Relaxed surfaces of Co5Ni4 (I4/mmm)

Miller indices refer to the conventional cell with roughly a = 7.5 Å, c = 3.5 Å. A slab's termination, or an adsorbate's site, needn't be the most stable one. Unless it was free, the lattice is the bulk crystal's, which may come from another functional.

A (301) slab with H added as an adsorbate (Co20HNi16, net moment 46.2 μB), relaxed in RPBE with the first 18 atoms held:
37
Lattice="7.5251 0 0 3.7625 6.5365 0 0 0 20.1914" pbc="T T F"
Ni 1.257 0.714 5.784
Co 3.763 0.721 5.822
Ni 6.268 0.714 5.784
Co 2.517 2.887 5.819
Co 5.008 2.887 5.819
Ni 7.525 2.894 5.802
Ni 3.763 5.064 5.773
Co 6.26 5.078 5.838
Co 8.79 5.078 5.838
Co 2.523 1.442 7.787
Co 5.002 1.442 7.787
Ni 7.525 1.435 7.845
Co 3.763 3.622 7.78
Ni 6.252 3.622 7.825
Ni 8.798 3.622 7.825
Co 5.016 5.798 7.797
Ni 7.525 5.811 7.817
Co 10.034 5.798 7.797
Ni 3.762 2.185 9.838
Ni 2.487 0.003 9.869
Ni 5.038 0.003 9.869
Co 6.283 2.179 9.901
Co 8.766 2.179 9.901
Ni 7.525 4.346 9.876
Co 5.017 4.361 9.887
Co 10.032 4.361 9.887
Co 3.762 6.534 9.906
Co 6.262 5.081 11.845
Co 8.788 5.081 11.845
Co 1.245 0.732 11.888
Ni 3.762 0.725 11.879
Co 6.279 0.732 11.888
Ni 2.513 2.913 11.894
Ni 5.011 2.913 11.894
Co 7.525 2.904 11.887
Ni 3.762 5.084 11.905
H 7.525 1.461 12.892

A (301) slab with H added as an adsorbate (Co20HNi16, net moment 46.1 μB), relaxed in RPBE with the first 18 atoms held:
37
Lattice="7.5251 0 0 3.7625 6.5365 0 0 0 20.1914" pbc="T T F"
Ni 1.257 0.714 5.784
Co 3.763 0.721 5.822
Ni 6.268 0.714 5.784
Co 2.517 2.887 5.819
Co 5.008 2.887 5.819
Ni 7.525 2.894 5.802
Ni 3.763 5.064 5.773
Co 6.26 5.078 5.838
Co 8.79 5.078 5.838
Co 2.523 1.442 7.787
Co 5.002 1.442 7.787
Ni 7.525 1.435 7.845
Co 3.763 3.622 7.78
Ni 6.252 3.622 7.825
Ni 8.798 3.622 7.825
Co 5.016 5.798 7.797
Ni 7.525 5.811 7.817
Co 10.034 5.798 7.797
Ni 3.765 2.189 9.835
Co 0.002 0.003 9.915
Ni 2.492 0.003 9.86
Ni 5.03 0.007 9.872
Co 6.286 2.182 9.9
Co 8.769 2.181 9.901
Co 2.511 4.358 9.896
Co 5.017 4.362 9.893
Ni 7.528 4.352 9.865
Co 6.263 5.075 11.841
Co 8.797 5.084 11.843
Co 1.245 0.735 11.893
Ni 3.776 0.72 11.917
Co 6.289 0.737 11.865
Ni 2.505 2.92 11.936
Ni 5.033 2.916 11.898
Co 7.523 2.907 11.859
Ni 3.768 5.099 11.911
H 2.558 1.462 12.847

A (301) slab with H added as an adsorbate (Co20HNi16, net moment 46.2 μB), relaxed in RPBE with the first 18 atoms held:
37
Lattice="7.5251 0 0 3.7625 6.5365 0 0 0 20.1914" pbc="T T F"
Ni 1.257 0.714 5.784
Co 3.763 0.721 5.822
Ni 6.268 0.714 5.784
Co 2.517 2.887 5.819
Co 5.008 2.887 5.819
Ni 7.525 2.894 5.802
Ni 3.763 5.064 5.773
Co 6.26 5.078 5.838
Co 8.79 5.078 5.838
Co 2.523 1.442 7.787
Co 5.002 1.442 7.787
Ni 7.525 1.435 7.845
Co 3.763 3.622 7.78
Ni 6.252 3.622 7.825
Ni 8.798 3.622 7.825
Co 5.016 5.798 7.797
Ni 7.525 5.811 7.817
Co 10.034 5.798 7.797
Ni 3.764 2.184 9.842
Ni 2.49 0.001 9.858
Ni 5.033 0.002 9.864
Co 7.525 0.002 9.91
Co 6.284 2.181 9.896
Co 8.767 2.179 9.903
Co 2.511 4.361 9.893
Co 5.018 4.359 9.896
Ni 7.523 4.351 9.871
Co 8.799 5.078 11.844
Co 1.245 0.733 11.896
Ni 3.769 0.73 11.921
Co 6.285 0.742 11.86
Ni 2.507 2.921 11.9
Ni 5.029 2.91 11.894
Co 7.529 2.897 11.857
Ni 3.755 5.092 11.911
Co 6.26 5.081 11.877
H 2.539 0.001 12.864
